Relaxed structures from a DFT study of the reaction SiCl4(g) → SiCl3* + Cl* (dissociative adsorption; SiCl3 goes to the C atom and Cl to the Si atom) at an atom of a step's edge and a top atom bonded to it (bare Si and bare C) on otherwise H-covered 4H-SiC(000-1) with bilayer steps

They can include metastable forms and reference structures, such as a clean host or a free molecule. Learned potentials proposed many of the starting structures, and made any amorphous part.

A slab (C80Cl4H70Si81), relaxed in r2SCAN+rVV10 with the first 96 atoms held:
235
Lattice="12.2996 0 0 0 21.3035 0 0 0 25" pbc="T T F"
H 0 0 6
H 3.075 0 6
H 6.15 0 6
H 9.225 0 6
H 1.537 2.663 6
H 4.612 2.663 6
H 7.687 2.663 6
H 10.762 2.663 6
H 0 5.326 6
H 3.075 5.326 6
H 6.15 5.326 6
H 9.225 5.326 6
H 1.537 7.989 6
H 4.612 7.989 6
H 7.687 7.989 6
H 10.762 7.989 6
H 0 10.652 6
H 3.075 10.652 6
H 6.15 10.652 6
H 9.225 10.652 6
H 1.537 13.315 6
H 4.612 13.315 6
H 7.687 13.315 6
H 10.762 13.315 6
H 0 15.978 6
H 3.075 15.978 6
H 6.15 15.978 6
H 9.225 15.978 6
H 1.537 18.641 6
H 4.612 18.641 6
H 7.687 18.641 6
H 10.762 18.641 6
Si 0 0 7.49
Si 3.075 0 7.49
Si 6.15 0 7.49
Si 9.225 0 7.49
Si 1.537 2.663 7.49
Si 4.612 2.663 7.49
Si 7.687 2.663 7.49
Si 10.762 2.663 7.49
Si 0 5.326 7.49
Si 3.075 5.326 7.49
Si 6.15 5.326 7.49
Si 9.225 5.326 7.49
Si 1.537 7.989 7.49
Si 4.612 7.989 7.49
Si 7.687 7.989 7.49
Si 10.762 7.989 7.49
Si 0 10.652 7.49
Si 3.075 10.652 7.49
Si 6.15 10.652 7.49
Si 9.225 10.652 7.49
Si 1.537 13.315 7.49
Si 4.612 13.315 7.49
Si 7.687 13.315 7.49
Si 10.762 13.315 7.49
Si 0 15.978 7.49
Si 3.075 15.978 7.49
Si 6.15 15.978 7.49
Si 9.225 15.978 7.49
Si 1.537 18.641 7.49
Si 4.612 18.641 7.49
Si 7.687 18.641 7.49
Si 10.762 18.641 7.49
C 0 1.775 8.117
C 3.075 1.775 8.117
C 6.15 1.775 8.117
C 9.225 1.775 8.117
C 1.537 4.438 8.117
C 4.612 4.438 8.117
C 7.687 4.438 8.117
C 10.762 4.438 8.117
C 0 7.101 8.117
C 3.075 7.101 8.117
C 6.15 7.101 8.117
C 9.225 7.101 8.117
C 1.537 9.764 8.117
C 4.612 9.764 8.117
C 7.687 9.764 8.117
C 10.762 9.764 8.117
C 0 12.427 8.117
C 3.075 12.427 8.117
C 6.15 12.427 8.117
C 9.225 12.427 8.117
C 1.537 15.09 8.117
C 4.612 15.09 8.117
C 7.687 15.09 8.117
C 10.762 15.09 8.117
C 0 17.753 8.117
C 3.075 17.753 8.117
C 6.15 17.753 8.117
C 9.225 17.753 8.117
C 1.537 20.416 8.117
C 4.612 20.416 8.117
C 7.687 20.416 8.117
C 10.762 20.416 8.117
Si 0 1.778 10.002
Si 3.075 1.779 10.002
Si 6.149 1.778 10.002
Si 9.225 1.778 10.002
Si 1.537 4.442 9.999
Si 4.611 4.441 9.999
Si 7.688 4.437 9.999
Si 10.763 4.44 9.998
Si 0.002 7.104 10
Si 3.069 7.111 9.999
Si 6.15 7.095 9.999
Si 9.229 7.101 9.997
Si 1.538 9.76 9.999
Si 4.586 9.772 10.003
Si 7.707 9.763 9.991
Si 10.769 9.761 9.999
Si 0.004 12.421 9.999
Si 3.078 12.422 10.003
Si 6.139 12.423 10.001
Si 9.229 12.424 9.997
Si 1.539 15.087 10.009
Si 4.612 15.088 10.009
Si 7.686 15.088 10.008
Si 10.764 15.088 10.008
Si 0.001 17.746 10.015
Si 3.075 17.745 10.015
Si 6.15 17.745 10.014
Si 9.225 17.746 10.014
Si 1.538 20.421 9.986
Si 4.612 20.421 9.986
Si 7.687 20.421 9.986
Si 10.762 20.421 9.986
C 1.538 0.889 10.591
C 4.612 0.889 10.591
C 7.687 0.889 10.591
C 10.762 0.888 10.591
C 0 3.554 10.591
C 3.075 3.555 10.592
C 6.149 3.555 10.592
C 9.225 3.554 10.592
C 1.537 6.215 10.582
C 4.611 6.22 10.583
C 7.688 6.216 10.585
C 10.763 6.215 10.582
C 0 8.872 10.632
C 3.064 8.873 10.621
C 6.158 8.87 10.626
C 9.229 8.871 10.63
C 1.538 11.532 10.63
C 4.609 11.543 10.643
C 7.688 11.533 10.627
C 10.763 11.532 10.63
C 0 14.193 10.629
C 3.075 14.195 10.63
C 6.15 14.195 10.628
C 9.225 14.194 10.629
C 0 19.536 10.567
C 3.075 19.536 10.567
C 6.15 19.536 10.567
C 9.225 19.536 10.567
C 1.538 16.866 10.664
C 4.613 16.866 10.664
C 7.688 16.865 10.664
C 10.763 16.866 10.664
H 1.538 0.883 11.692
H 4.612 0.883 11.692
H 7.687 0.883 11.692
H 10.762 0.883 11.692
H 0 3.558 11.693
H 3.074 3.559 11.693
H 6.149 3.556 11.694
H 9.226 3.556 11.693
H 1.539 6.204 11.682
H 4.596 6.209 11.683
H 7.702 6.202 11.685
H 10.764 6.199 11.682
H 0 19.583 11.661
H 3.075 19.583 11.661
H 6.15 19.583 11.661
H 9.225 19.583 11.661
Si 6.087 9.185 12.432
Si 0.011 8.864 12.515
Si 3.112 8.886 12.523
Si 9.232 8.861 12.506
Si 1.542 11.507 12.523
Si 7.695 11.543 12.512
Si 10.77 11.511 12.52
Si 0.003 14.168 12.517
Si 3.078 14.163 12.519
Si 6.148 14.168 12.517
Si 9.227 14.175 12.516
Si 4.607 11.477 12.574
Si 1.539 16.837 12.565
Si 4.613 16.838 12.565
Si 7.688 16.839 12.565
Si 10.764 16.84 12.565
H 3.074 7.463 12.986
H 9.22 7.463 13.038
H 12.297 7.46 13.035
C 1.544 9.729 13.118
C 7.69 9.727 13.117
C 10.762 9.73 13.12
C 0.003 12.393 13.117
C 3.071 12.392 13.126
C 6.155 12.395 13.121
C 9.234 12.395 13.119
C 1.54 15.044 13.115
C 4.613 15.045 13.116
C 7.688 15.046 13.114
C 10.765 15.047 13.116
C 4.602 9.722 13.159
C 0.002 17.596 13.314
C 3.076 17.596 13.314
C 6.15 17.596 13.314
C 9.226 17.597 13.314
H 0.003 18.686 13.302
H 3.076 18.686 13.302
H 6.15 18.687 13.301
H 9.225 18.687 13.301
Cl 6.101 6.426 14.098
H 1.561 9.737 14.217
H 10.762 9.732 14.219
H 7.635 9.758 14.211
H 0.003 12.4 14.217
H 3.059 12.393 14.227
H 6.171 12.402 14.221
H 9.227 12.402 14.219
H 1.539 15.032 14.216
H 4.614 15.032 14.216
H 7.687 15.034 14.215
H 10.764 15.036 14.216
H 0.001 17.295 14.371
H 3.076 17.296 14.371
H 6.15 17.296 14.37
H 9.225 17.296 14.37
Si 5.488 6.99 15.96
Cl 3.5 7.289 16.003
Cl 6.472 8.654 16.542
Cl 5.965 5.477 17.22
